Relaxed surfaces of CrV2O7 (C2/c)

Miller indices refer to the conventional cell with roughly a = 17.0 Å, b = 4.6 Å, c = 5.3 Å, beta = 92.3°. A slab's termination, or an adsorbate's site, needn't be the most stable one. Unless it was free, the lattice is the bulk crystal's, which may come from another functional.

A (53-1) slab (16 Cr, 112 O and 32 V atoms, net moment 32 μB), relaxed in r2SCAN:
160
Lattice="9.8995 0 0 2.9274 14.843 0 0 0 24.3367" pbc="T T F"
O 9.959 3.904 6.245
O 4.468 7.891 6.219
O 9.526 9.309 6.411
O 3.676 1.615 6.497
O 10.057 13.564 6.992
O 7.013 1.761 7.224
O 6.034 4.297 7.242
O 11.785 10.416 7.236
O 2.368 6.421 7.302
O 3.324 3.983 7.434
O 4.622 10.946 7.4
O 7.532 12.482 7.396
O 9.329 6.309 7.478
V 3.726 7.429 7.534
O 5.084 14.474 7.505
V 9.687 4.555 7.649
Cr 10.322 9.724 7.679
V 7.302 0.202 7.775
Cr 3.555 2.427 7.811
V 6.213 11.629 8.011
V 6.565 3.433 8.429
O 8.308 3.804 8.425
V 3.236 10.81 8.489
O 3.271 8.747 8.643
O 9.428 10.837 8.551
Cr 9.088 12.733 8.613
O 8.776 0.062 8.723
O 4.481 6.23 8.717
O 10.504 8.359 8.67
O 2.319 1.807 8.828
O 4.992 2.233 8.752
O 1.143 4.268 8.769
Cr 2.725 5.304 8.842
O 6.89 10.341 8.81
O 2.917 12.363 8.784
O 7.16 6.531 8.914
O 8.974 14.642 8.909
V 8.777 7.058 8.99
V 5.296 14.431 9.077
O 5.59 12.653 9.21
O 5.933 4.349 9.911
O 8.341 8.638 9.864
O 11.82 10.287 10.045
O 10.633 12.789 9.98
O 3.867 14.487 10.046
O 2.084 6.515 10.085
V 5.696 6.473 10.073
Cr 2.052 8.411 10.122
O 4.41 10.495 10.101
V 12.053 13.912 10.127
O 6.779 14.822 10.08
O 7.131 1.911 10.179
O 9.899 2.276 10.233
O 3.231 3.994 10.152
O 9.468 6.167 10.159
O 8.004 12.284 10.202
Cr 5.416 1.017 10.269
V 1.676 2.911 10.328
O 5.608 8.085 10.279
V 8.022 10.236 10.372
V 8.458 2.246 11.258
O 8.554 0.052 11.402
Cr 4.731 4.054 11.399
O 1.061 4.352 11.393
V 4.855 9.638 11.423
O 6.71 10.141 11.416
O 9.444 10.477 11.392
Cr 11.095 11.465 11.379
O 2.281 1.984 11.52
O 4.76 2.182 11.492
O 4.616 5.993 11.456
O 7.094 6.217 11.503
O 3.44 8.493 11.485
O 2.824 12.516 11.475
V 7.398 13.351 11.541
O 8.319 3.825 11.603
O 10.666 8.051 11.576
O 5.598 12.801 11.648
O 8.817 14.538 11.563
V 10.774 5.972 11.716
V 4.198 12.739 12.62
O 3.725 0.043 12.734
O 9.373 5.91 12.688
O 7.284 1.686 12.845
O 9.764 1.884 12.817
O 6.155 4.173 12.774
V 7.574 5.36 12.796
O 4.305 10.66 12.76
O 7.877 12.494 12.834
O 3.49 3.816 12.935
O 2.248 6.195 12.862
O 5.528 8.234 12.945
O 8.262 8.57 12.921
V 10.116 9.073 12.914
O 11.532 10.217 12.851
O 10.355 12.718 12.881
O 4.01 14.359 12.944
Cr 10.24 14.657 12.938
Cr 3.876 7.246 12.958
V 3.586 1.622 13.079
V 0.469 0.957 14.009
V 6.95 8.475 13.964
O 2.145 1.592 14.104
Cr 6.628 2.851 14.068
O 6.967 6.427 14.135
O 9.364 10.626 14.058
O 4.913 1.957 14.158
V 2.919 4.799 14.21
O 10.561 8.216 14.236
Cr 3.02 10.3 14.214
O 5.504 12.543 14.177
O 11.74 14.717 14.185
O 8.193 3.889 14.257
O 1.205 4.224 14.29
O 3.152 8.424 14.292
O 2.988 12.196 14.252
V 9.275 12.238 14.264
O 4.339 5.922 14.357
O 9.039 14.362 14.426
O 6.631 10.073 14.473
O 9.381 6.058 15.127
V 9.676 4.28 15.26
V 6.195 11.653 15.347
O 5.998 4.069 15.428
O 7.812 12.18 15.422
O 9.726 2.061 15.509
O 8.082 8.37 15.527
Cr 12.247 13.406 15.494
O 7.052 1.635 15.584
O 3.268 3.806 15.613
O 2.155 6.348 15.553
O 10.491 12.481 15.62
O 3.929 14.443 15.568
Cr 5.883 5.978 15.724
O 11.7 9.964 15.694
O 4.467 10.352 15.667
V 1.836 7.901 15.848
O 5.544 7.874 15.786
O 3.736 0.064 15.912
V 5.479 0.435 15.907
V 8.759 7.082 16.326
Cr 8.489 1.441 16.526
V 4.742 3.666 16.562
Cr 4.649 8.987 16.658
V 5.285 14.155 16.688
O 9.887 4.236 16.832
V 11.246 11.282 16.803
O 7.44 6.229 16.941
O 10.35 7.765 16.937
O 5.643 12.402 16.859
O 11.648 14.728 16.903
O 2.704 12.29 17.034
O 5.031 2.107 17.112
O 3.186 8.295 17.1
O 8.937 14.414 17.095
O 4.914 5.147 17.345
O 8.368 2.253 17.84
O 5.445 9.402 17.926
O 10.504 10.82 18.118
O 5.013 14.807 18.092

A (100) slab (4 Cr, 28 O and 8 V atoms, net moment 8 μB), relaxed in r2SCAN:
40
Lattice="4.6076 0 0 0 5.2461 0 0 0 30.9417" pbc="T T F"
O 1.95 1.362 7.304
O 4.325 0.257 8.409
O 0.102 2.92 8.382
V 1.281 1.462 8.713
V 3.697 4.122 9.089
O 1.991 5.193 9.62
O 2.511 2.551 9.66
O 4.305 4.105 10.697
O 0.222 1.471 10.763
Cr 3.414 2.418 11.325
Cr 1.204 5.245 11.393
O 2.587 0.944 12.034
O 1.951 3.577 12.051
O 4.287 2.527 13.074
O 0.278 5.182 13.077
V 1.121 3.316 13.736
V 3.527 0.717 13.939
O 2.038 2.036 14.187
O 2.572 4.676 14.231
O 0.491 3.756 15.428
O 4.117 1.118 15.514
O 2.035 0.198 16.71
O 2.57 2.838 16.754
V 1.08 4.157 17.003
V 3.487 1.558 17.206
O 0.321 2.347 17.867
O 4.329 4.938 17.865
O 2.657 1.297 18.891
O 2.02 3.93 18.908
Cr 3.403 4.875 19.549
Cr 1.194 2.456 19.616
O 0.302 0.769 20.245
O 4.386 3.403 20.179
O 2.097 2.323 21.281
O 2.617 4.927 21.322
V 0.91 0.751 21.852
V 3.326 3.412 22.228
O 0.283 4.617 22.533
O 4.505 1.954 22.56
O 2.658 3.512 23.638

A (50-1) slab (16 Cr, 112 O and 32 V atoms, net moment 32 μB), relaxed in r2SCAN:
160
Lattice="4.6076 0 0 0 30.6107 0 0 0 24.9046" pbc="T T F"
O 1.039 2.547 6.439
O 1.43 13.545 6.44
O 1.265 17.852 6.439
O 0.874 28.85 6.44
O 2.418 9.836 7.249
O 4.493 25.142 7.249
O 0.052 7.643 7.315
O 4.267 11.81 7.325
O 2.251 22.948 7.315
O 2.645 27.115 7.325
O 2.849 0.862 7.528
O 2.91 5.722 7.459
O 4.063 16.168 7.528
O 4.002 21.027 7.459
Cr 0.805 12.927 7.723
Cr 1.499 28.233 7.723
V 1.609 2.027 7.808
V 0.695 17.332 7.808
V 1.308 8.786 7.893
V 0.996 24.091 7.893
V 3.748 6.565 8.475
V 3.164 21.87 8.475
O 0.396 1.096 8.686
O 1.933 12.15 8.726
O 1.908 16.401 8.686
O 0.37 27.455 8.726
O 0.101 14.069 8.758
O 2.203 29.375 8.758
O 2.075 3.431 8.896
Cr 3.436 10.935 8.86
O 0.229 18.736 8.896
Cr 3.476 26.24 8.86
O 0.464 5.457 8.976
O 2.256 7.827 8.97
O 0.378 9.706 8.995
O 1.84 20.762 8.976
O 0.048 23.133 8.97
O 1.926 25.011 8.995
V 3.6 0.157 9.129
V 3.311 15.462 9.129
O 2.418 14.258 9.981
O 4.494 29.563 9.981
V 1.491 4.57 10.063
V 0.813 19.876 10.063
O 2.839 5.651 10.216
O 4.073 20.957 10.216
O 2.896 1.121 10.287
O 4.351 11.912 10.281
O 4.015 16.426 10.287
O 2.561 27.217 10.281
O 4.546 3.204 10.391
O 4.49 7.529 10.429
O 2.722 10.012 10.408
O 2.366 18.509 10.391
O 2.422 22.834 10.429
O 4.189 25.317 10.408
Cr 1.26 8.733 10.53
Cr 1.044 24.038 10.53
V 1.113 13.058 10.628
V 1.191 28.364 10.628
V 3.681 2.432 11.512
V 3.23 17.737 11.512
O 2.216 3.465 11.609
O 2.076 12.143 11.56
O 0.088 18.771 11.609
O 0.228 27.448 11.56
O 0.591 5.305 11.693
O 1.713 20.61 11.693
Cr 3.74 6.513 11.753
O 0.434 14.169 11.765
Cr 3.171 21.818 11.753
O 1.87 29.474 11.765
O 0.354 0.939 11.865
O 2.142 7.764 11.902
O 0.377 9.701 11.863
V 3.558 10.748 11.937
O 1.95 16.244 11.865
O 0.162 23.07 11.902
O 1.927 25.006 11.863
V 3.354 26.053 11.937
V 1.254 0.126 12.968
O 2.681 1.173 13.042
O 4.446 3.109 13.003
O 2.657 9.935 13.04
V 1.05 15.431 12.968
O 4.231 16.478 13.042
O 2.466 18.415 13.003
O 4.254 25.24 13.04
O 4.173 12.01 13.14
O 2.738 27.315 13.14
Cr 1.437 4.361 13.152
O 2.895 5.569 13.212
Cr 0.867 19.666 13.152
O 4.016 20.874 13.212
O 4.52 7.408 13.296
O 2.532 14.036 13.344
O 2.391 22.714 13.296
O 4.38 29.341 13.344
V 1.377 8.442 13.393
V 0.926 23.747 13.393
V 3.495 13.121 14.277
V 3.417 28.426 14.277
Cr 3.564 2.141 14.374
Cr 3.348 17.446 14.374
O 0.419 0.862 14.496
O 2.186 3.345 14.476
O 2.242 7.67 14.514
O 1.885 16.167 14.496
O 0.118 18.65 14.476
O 0.062 22.975 14.514
O 0.592 9.753 14.618
O 0.257 14.267 14.623
O 1.711 25.058 14.618
O 2.047 29.572 14.623
O 0.535 5.222 14.688
O 1.769 20.528 14.688
V 3.794 6.303 14.842
V 3.117 21.609 14.842
O 2.19 11.921 14.924
O 0.114 27.226 14.924
V 1.296 10.717 15.776
V 1.007 26.022 15.776
O 2.682 1.168 15.909
O 4.56 3.046 15.935
O 2.768 5.417 15.928
O 4.23 16.473 15.909
O 2.351 18.352 15.935
O 4.144 20.722 15.928
O 4.379 7.443 16.009
Cr 1.172 15.244 16.045
O 2.533 22.748 16.009
Cr 1.132 30.55 16.045
O 4.506 12.11 16.147
O 2.405 27.415 16.147
O 2.699 9.778 16.218
O 2.674 14.029 16.179
O 4.212 25.083 16.218
O 4.237 29.335 16.179
V 1.444 4.309 16.429
V 0.86 19.614 16.429
V 3.612 2.088 17.011
V 3.3 17.393 17.011
V 3.913 8.847 17.097
V 2.999 24.152 17.097
Cr 3.803 13.252 17.181
Cr 3.109 28.557 17.181
O 0.606 5.152 17.446
O 0.545 10.011 17.377
O 1.698 20.457 17.446
O 1.759 25.317 17.377
O 2.356 3.231 17.59
O 0.341 14.369 17.58
O 4.555 18.536 17.59
O 1.963 29.674 17.58
O 0.114 1.037 17.656
O 2.189 16.343 17.656
O 3.343 8.327 18.466
O 3.177 12.634 18.465
O 3.569 23.632 18.466
O 3.734 27.939 18.465

A (001) slab (4 Cr, 28 O and 8 V atoms, net moment 8 μB), relaxed in r2SCAN with the first 15 atoms held:
40
Lattice="4.6076 0 0 2.3038 8.193 0 0 0 25.93" pbc="T T F"
V 1.195 1.765 11.188
O 4.946 3.585 11.401
O 1.795 0.149 11.654
O 2.642 4.906 11.906
V 3.499 6.725 12.119
O 4.339 1.436 12.525
O 4.899 5.992 12.901
O 2.012 2.558 13.029
Cr 5.759 4.275 12.965
O 2.572 7.115 13.405
V 3.412 1.825 13.81
O 4.269 3.644 14.024
O 2.812 0.209 14.276
O 1.965 4.966 14.529
V 5.716 6.785 14.742
O 4.759 1.54 7.07
V 3.917 1.594 8.394
O 5.463 8.15 8.59
O 3.751 3.376 8.739
O 2.018 5.302 9.167
V 5.751 6.639 9.607
O 0.459 1.339 9.723
Cr 3.486 4.209 10.345
O 4.263 5.947 10.296
O 2.563 2.508 10.607
O 6.592 7.206 10.895
O 4.899 1.434 15.163
Cr 3.401 4.381 15.505
O 4.363 6.03 15.505
O 2.651 2.579 15.707
O 2.028 7.205 16.097
V 1.205 1.945 16.388
O 4.98 3.44 16.989
O 2.583 5.02 17.168
O 1.521 0.51 17.349
V 3.236 6.964 17.551
Cr 5.739 4.697 18.103
O 4.653 6.031 18.193
O 2.347 7.096 18.838
O 1.453 3.955 19.428
